Relaxed structures: Fm-3m RbI(100) on Fm-3m SrO(100)

1 cell of RbI(100) on 2 of SrO(100), with [01-1] along [001]; the film is strained by −0.5% and −0.5% in the plane and +0.3% along its normal. The learned potential PET-MAD placed the film on the substrate, for up to three pairs of terminations. DFT then relaxed up to 6 Å on each side of the interface, with the rest of the substrate held and the rest of the film rigid, and the same atoms of each slab alone.

The interface (5 I, 14 O, 5 Rb and 14 Sr atoms), relaxed in r2SCAN+rVV10:
38
Lattice="3.6408 3.6408 0 -3.6408 3.6408 0 0 0 48" pbc="T T F"
Sr 0 0 7.265
Sr 0 3.641 7.265
O -1.822 5.457 7.336
O 1.819 5.457 7.336
O -0.001 0.001 9.816
Sr -1.82 1.822 9.815
Sr 1.821 1.822 9.815
O -0.001 3.642 9.816
Sr 0 0 12.397
O -1.82 1.82 12.397
O 1.82 1.82 12.397
Sr 0 3.641 12.397
O 0 0 14.971
Sr -1.82 1.82 14.971
Sr 1.82 1.82 14.971
O 0 3.641 14.971
Sr 0 0 17.545
O -1.82 1.82 17.545
O 1.82 1.82 17.545
Sr 0 3.641 17.545
Sr -1.811 1.833 20.14
Sr 1.823 1.823 20.102
O 3.639 3.642 20.143
O 0.014 3.653 20.145
O -1.831 5.441 22.508
Sr -0.004 0.003 22.689
O -1.792 1.859 22.737
Sr 0.026 3.664 22.663
Rb -1.479 2.32 25.986
I 2.206 2.383 26.026
I -1.387 2.454 29.654
Rb 2.253 2.454 29.698
Rb -1.383 2.465 33.342
I 2.258 2.465 33.342
I -1.387 2.466 37.007
Rb 2.269 2.474 37.015
Rb -1.382 2.467 40.661
I 2.258 2.466 40.685

The strained slab of Fm-3m RbI(100) alone (5 I and 5 Rb atoms), relaxed in r2SCAN+rVV10:
10
Lattice="3.6408 3.6408 0 -3.6408 3.6408 0 0 0 28" pbc="T T F"
Rb -1.369 2.486 6.694
I 2.268 2.492 6.659
I -1.381 2.478 10.344
Rb 2.261 2.474 10.331
Rb -1.379 2.474 13.999
I 2.261 2.474 13.999
I -1.384 2.475 17.664
Rb 2.272 2.482 17.671
Rb -1.378 2.476 21.318
I 2.261 2.475 21.341
